Relaxed surfaces of PbSb2O6 (P-31m)

Miller indices refer to the conventional cell with roughly a = 5.3 Å, c = 5.3 Å. A slab's termination, or an adsorbate's site, needn't be the most stable one. Unless it was free, the lattice is the bulk crystal's, which may come from another functional.

A (0001) slab (36 O, 6 Pb and 12 Sb atoms), relaxed in r2SCAN+rVV10:
54
Lattice="5.2805 0 0 0 9.1462 0 0 0 30.4335" pbc="T T F"
Pb 0.027 0 7.522
O 1.946 0 8.73
O 1.607 2.739 8.678
O 4.631 4.573 8.73
O 1.607 6.407 8.678
O 4.305 1.617 8.761
O 4.305 7.529 8.761
Sb 0.02 3.076 9.793
Sb 0.02 6.07 9.793
Sb 2.612 1.55 9.859
Sb 2.612 7.596 9.859
O 3.236 0 10.927
O 3.655 2.851 10.903
O 0.685 4.573 10.936
O 3.655 6.295 10.903
O 0.982 1.753 10.971
O 0.982 7.393 10.971
Pb 0.006 0 12.533
Pb 2.632 4.573 12.509
O 1.995 0 14.101
O 4.281 1.733 14.108
O 1.642 2.846 14.111
O 4.643 4.573 14.116
O 1.642 6.3 14.111
O 4.281 7.413 14.108
Sb 2.64 1.524 15.214
Sb 0 3.049 15.219
Sb 0 6.097 15.219
Sb 2.64 7.622 15.214
O 3.278 0 16.317
O 0.998 1.727 16.323
O 3.64 2.84 16.326
O 0.646 4.573 16.332
O 3.64 6.306 16.326
O 0.998 7.419 16.323
Pb 0.009 0 17.925
Pb 2.634 4.573 17.901
O 1.956 0 19.497
O 4.266 1.722 19.53
O 1.658 2.82 19.463
O 4.685 4.573 19.506
O 1.658 6.326 19.463
O 4.266 7.424 19.53
Sb 2.62 1.497 20.64
Sb 0.029 3.023 20.575
Sb 0.029 6.124 20.575
Sb 2.62 7.649 20.64
O 3.29 0 21.704
O 3.616 2.956 21.673
O 0.695 4.573 21.703
O 3.616 6.19 21.673
O 1.033 1.834 21.756
O 1.033 7.313 21.756
Pb 2.614 4.573 22.911

A (0001) slab (48 O, 8 Pb and 16 Sb atoms), relaxed in r2SCAN+rVV10 with the first 22 atoms held:
72
Lattice="5.2805 0 0 0 9.1462 0 0 0 35.7713" pbc="T T F"
Sb 2.64 1.524 15.217
Sb 0 3.049 15.217
Sb 0 6.097 15.217
Sb 2.64 7.622 15.217
O 3.279 0 16.311
O 1.001 1.733 16.311
O 3.641 2.84 16.311
O 0.639 4.573 16.311
O 3.641 6.307 16.311
O 1.001 7.413 16.311
Pb 0 0 17.886
Pb 2.64 4.573 17.886
O 2.002 0 19.46
O 4.28 1.733 19.46
O 1.639 2.84 19.46
O 4.642 4.573 19.46
O 1.639 6.307 19.46
O 4.28 7.413 19.46
Sb 2.64 1.524 20.555
Sb 0 3.049 20.555
Sb 0 6.097 20.555
Sb 2.64 7.622 20.555
Pb 0.027 0 7.519
O 1.943 0 8.73
O 1.608 2.739 8.675
O 4.63 4.573 8.725
O 1.608 6.407 8.675
O 4.305 1.615 8.76
O 4.305 7.531 8.76
Sb 0.02 3.077 9.79
Sb 0.02 6.07 9.79
Sb 2.611 1.551 9.857
Sb 2.611 7.596 9.857
O 3.234 0 10.927
O 3.656 2.851 10.9
O 0.684 4.573 10.932
O 3.656 6.295 10.9
O 0.982 1.754 10.969
O 0.982 7.392 10.969
Pb 0.007 0 12.529
Pb 2.63 4.573 12.509
O 1.99 0 14.108
O 4.283 1.725 14.11
O 1.644 2.846 14.109
O 4.638 4.573 14.11
O 1.644 6.3 14.109
O 4.283 7.421 14.11
O 3.283 0 21.661
O 0.996 1.727 21.662
O 3.637 2.848 21.661
O 0.65 4.573 21.663
O 3.637 6.298 21.661
O 0.996 7.419 21.662
Pb 2.633 4.573 23.242
Pb 0.01 0 23.262
O 1.957 0 24.839
O 1.658 2.819 24.803
O 4.687 4.573 24.844
O 1.658 6.327 24.803
O 4.265 1.722 24.871
O 4.265 7.424 24.871
Sb 0.029 3.022 25.914
Sb 0.029 6.124 25.914
Sb 2.62 1.497 25.981
Sb 2.62 7.65 25.981
O 3.29 0 27.046
O 3.616 2.958 27.012
O 0.697 4.573 27.041
O 3.616 6.188 27.012
O 1.032 1.834 27.096
O 1.032 7.313 27.096
Pb 2.613 4.573 28.252
